Relaxed surfaces of Mo2SSe3 (R3m)

Miller indices refer to the conventional cell with roughly a = 6.6 Å, c = 20.4 Å. A slab's termination, or an adsorbate's site, needn't be the most stable one. Unless it was free, the lattice is the bulk crystal's, which may come from another functional.

A (0001) slab (8 Mo, 4 S and 12 Se atoms), relaxed in r2SCAN with the first 8 atoms held:
24
Lattice="6.5716 0 0 -3.2858 5.6912 0 0 0 24.6747" pbc="T T F"
S 0 0 10.484
Se 3.286 0.001 10.612
Se 1.644 2.845 10.612
Se 4.928 2.845 10.612
Se 1.638 0.946 14.063
Se 4.933 0.946 14.063
Se 3.286 3.799 14.063
S 0 3.794 14.192
Se 3.286 0.005 7.29
Se 1.648 2.843 7.29
Se 4.924 2.843 7.29
S 0 0 7.419
Mo 0 3.794 8.948
Mo 1.61 0.93 8.952
Mo 4.961 0.93 8.952
Mo 3.286 3.832 8.952
Mo 0 1.935 15.725
Mo 3.286 1.897 15.721
Mo -1.61 4.724 15.725
Mo 1.61 4.724 15.725
S 0 3.794 17.257
Se 1.642 0.948 17.385
Se 4.93 0.948 17.385
Se 3.286 3.795 17.385

A (11-20) slab (16 Mo, 8 S and 24 Se atoms), relaxed in r2SCAN:
48
Lattice="7.7635 0 0 2.2008 9.9305 0 0 0 27.7325" pbc="T T F"
Se 4.708 6.219 6.512
Se 6.042 2.141 6.65
Mo 5.385 4.18 7.794
Se 8.512 9.307 8.841
Se 1.327 1.022 8.878
Mo 4.212 6.398 8.9
Mo 6.712 1.892 8.995
S 3.523 4.135 9.114
S 6.474 5.69 9.141
Se 2.166 6.765 10.382
Se 4.98 8.31 10.381
Mo 2.599 9.287 10.514
Se 4.878 1.69 10.621
Se 7.82 3.394 10.624
Mo 5.399 4.183 10.658
S 1.31 0.828 12.183
Mo 4.002 6.725 12.182
S 8.614 9.261 12.169
Mo 6.83 1.704 12.254
Se 3.478 4.255 12.307
Se 6.37 5.873 12.287
Se 2.101 6.723 13.824
Se 5.01 8.349 13.814
Mo 2.624 9.198 13.784
Se 4.883 1.758 13.909
Se 7.792 3.384 13.918
Mo 5.405 4.233 13.948
Se 1.388 0.908 15.446
Se 8.46 9.221 15.425
S 6.292 5.793 15.549
Mo 4.048 6.669 15.478
Mo 6.784 1.76 15.55
S 3.632 4.296 15.564
Se 2.097 6.656 17.112
Se 5.039 8.359 17.109
Mo 2.617 9.149 17.074
Mo 5.38 4.322 17.218
Se 4.947 1.8 17.35
Se 7.761 3.345 17.352
S 1.492 0.725 18.591
S 8.505 9.1 18.619
Mo 3.931 6.857 18.737
Mo 6.994 1.433 18.833
Se 3.53 4.342 18.892
Se 6.309 5.987 18.855
Mo 2.604 9.145 19.939
Se 3.261 7.106 21.082
Se 7.49 1.254 21.22

A (10-17) slab (20 Mo, 10 S and 30 Se atoms), relaxed in r2SCAN with the first 20 atoms held:
60
Lattice="6.5716 0 0 -3.2858 14.907 0 0 0 27.8832" pbc="T T F"
Mo 1.676 4.242 12.225
Mo 4.896 4.242 12.225
Se -1.644 8.359 12.462
Se 1.644 8.359 12.462
Se 1.638 1.782 12.836
Se 4.933 1.782 12.836
Mo 3.286 6.726 13.492
Mo 0 6.758 13.512
Se 3.286 10.893 13.754
S 0 10.836 13.868
S 3.286 4.373 14.012
Se 0 4.31 14.125
Mo -1.61 9.311 14.811
Mo 1.61 9.311 14.811
Se -1.642 13.429 15.048
Se 1.642 13.429 15.048
Se 1.648 6.852 15.422
Se 4.924 6.852 15.422
Mo 0 11.796 16.078
Mo 3.286 11.828 16.098
Se -1.655 13.059 7.269
Se 1.655 13.059 7.269
Se 3.286 9.512 7.485
S 0 9.677 7.513
Mo 3.286 11.544 8.433
Mo 0 11.57 8.434
Se 3.286 0.726 8.591
S 0 0.684 8.707
Mo -1.686 14.074 9.669
Mo 1.686 14.074 9.669
Se 1.642 3.287 9.876
Se 4.929 3.287 9.876
Se -1.649 11.554 10.331
Se 1.649 11.554 10.331
Mo 0 1.655 10.909
Mo 3.286 1.684 10.927
Se 0 5.821 11.167
S 3.286 5.766 11.282
S 3.286 14.218 11.457
Se 0 14.149 11.56
S 0 0.978 16.437
Se 3.286 1.067 16.364
S 0 9.443 16.597
Se 3.286 9.381 16.712
Mo -1.676 14.376 17.399
Mo 1.676 14.376 17.399
Se 1.614 3.639 17.587
Se 4.958 3.639 17.587
Se -1.637 11.917 18.007
Se 1.637 11.917 18.007
Mo 0 1.915 18.649
Mo 3.286 2.015 18.703
S 3.286 14.481 19.185
Se 0 14.472 19.301
Mo 1.345 4.331 19.873
Mo 5.227 4.331 19.873
S 3.286 5.426 20.43
Se 1.611 2.076 20.671
Se 4.96 2.076 20.671
Se 0 6.145 20.765

A (10-17) slab (20 Mo, 10 S and 30 Se atoms), relaxed in r2SCAN with the first 20 atoms held:
60
Lattice="6.5716 0 0 -3.2858 14.907 0 0 0 27.8832" pbc="T T F"
Mo 1.676 4.242 12.225
Mo 4.896 4.242 12.225
Se -1.644 8.359 12.462
Se 1.644 8.359 12.462
Se 1.638 1.782 12.836
Se 4.933 1.782 12.836
Mo 3.286 6.726 13.492
Mo 0 6.758 13.512
Se 3.286 10.893 13.754
S 0 10.836 13.868
S 3.286 4.373 14.012
Se 0 4.31 14.125
Mo -1.61 9.311 14.811
Mo 1.61 9.311 14.811
Se -1.642 13.429 15.048
Se 1.642 13.429 15.048
Se 1.648 6.852 15.422
Se 4.924 6.852 15.422
Mo 0 11.796 16.078
Mo 3.286 11.828 16.098
Se -1.655 13.071 7.262
Se 1.655 13.071 7.262
Se 3.286 9.52 7.456
S 0 9.683 7.49
Mo 3.286 11.547 8.417
Mo 0 11.575 8.42
Se 3.286 0.729 8.59
S 0 0.689 8.705
Mo -1.688 14.079 9.665
Mo 1.688 14.079 9.665
Se 1.642 3.286 9.876
Se 4.929 3.286 9.876
Se -1.649 11.556 10.316
Se 1.649 11.556 10.316
Mo 0 1.656 10.91
Mo 3.286 1.684 10.927
Se 0 5.821 11.167
S 3.286 5.765 11.282
S 3.286 14.218 11.454
Se 0 14.147 11.554
Se 3.286 1.056 16.347
S 0 0.98 16.437
S 0 9.443 16.597
Se 3.286 9.38 16.711
Mo -1.675 14.378 17.397
Mo 1.675 14.378 17.397
Se 1.637 3.63 17.562
Se 4.934 3.63 17.562
Se -1.638 11.918 18.006
Se 1.638 11.918 18.006
Mo 0 1.94 18.639
Mo 3.286 2.004 18.692
S 3.286 14.499 19.181
Se 0 14.465 19.301
Mo 1.433 4.337 19.837
Mo 5.139 4.337 19.837
Se 0 6.274 20.19
Se 1.6 2.071 20.656
Se 4.972 2.071 20.656
S 3.286 5.141 21.01

A (01-18) slab (20 Mo, 10 S and 30 Se atoms), relaxed in r2SCAN with the first 24 atoms held:
60
Lattice="6.5716 0 0 0 16.6193 0 0 0 28.0531" pbc="T T F"
Mo 0 1.35 11.899
Mo 3.286 1.386 11.887
Se 3.286 13.834 11.929
S 0 13.882 12.049
S 3.286 3.709 12.529
Se 0 3.762 12.644
Se 1.638 11.228 13.092
Se 4.933 11.228 13.092
Mo 1.61 15.355 13.07
Mo 4.961 15.355 13.07
Se 1.644 1.161 13.805
Se 4.928 1.161 13.805
Se 0 8.637 14.248
Mo 0 12.808 14.206
Mo 3.286 12.773 14.218
S 3.286 8.685 14.368
S 0 15.131 14.848
Se 3.286 15.184 14.964
Se 1.648 6.031 15.411
Se 4.924 6.031 15.411
Mo 1.676 10.158 15.389
Mo 4.896 10.158 15.389
Se 1.642 12.584 16.124
Se 4.93 12.584 16.124
Se 3.286 7.863 7.247
S 0 7.458 7.311
Se 1.679 5.026 8.466
Se 4.893 5.026 8.466
Mo 1.294 8.946 8.537
Mo 5.277 8.946 8.537
Se 0 2.416 9.606
Mo 0 6.584 9.575
Mo 3.286 6.612 9.564
S 3.286 2.457 9.734
Se 3.286 9.164 10.206
S 0 8.85 10.459
Mo 1.679 3.934 10.75
Mo 4.893 3.934 10.75
Se 1.646 16.425 10.773
Se 4.925 16.425 10.773
Se 1.679 6.362 11.476
Se 4.892 6.362 11.476
Se 3.286 3.431 16.513
Mo 0 7.571 16.541
Mo 3.286 7.608 16.525
S 0 3.48 16.652
S 3.286 9.93 17.168
Se 0 9.982 17.285
Mo 1.615 4.943 17.689
Mo 4.956 4.943 17.689
Se 1.625 0.753 17.791
Se 4.946 0.753 17.791
Se 1.649 7.363 18.446
Se 4.922 7.363 18.446
Mo 3.286 2.329 18.762
Mo 0 2.425 18.812
S 0 4.729 19.459
Se 3.286 4.713 19.599
Se 1.617 2.001 20.646
Se 4.955 2.001 20.646
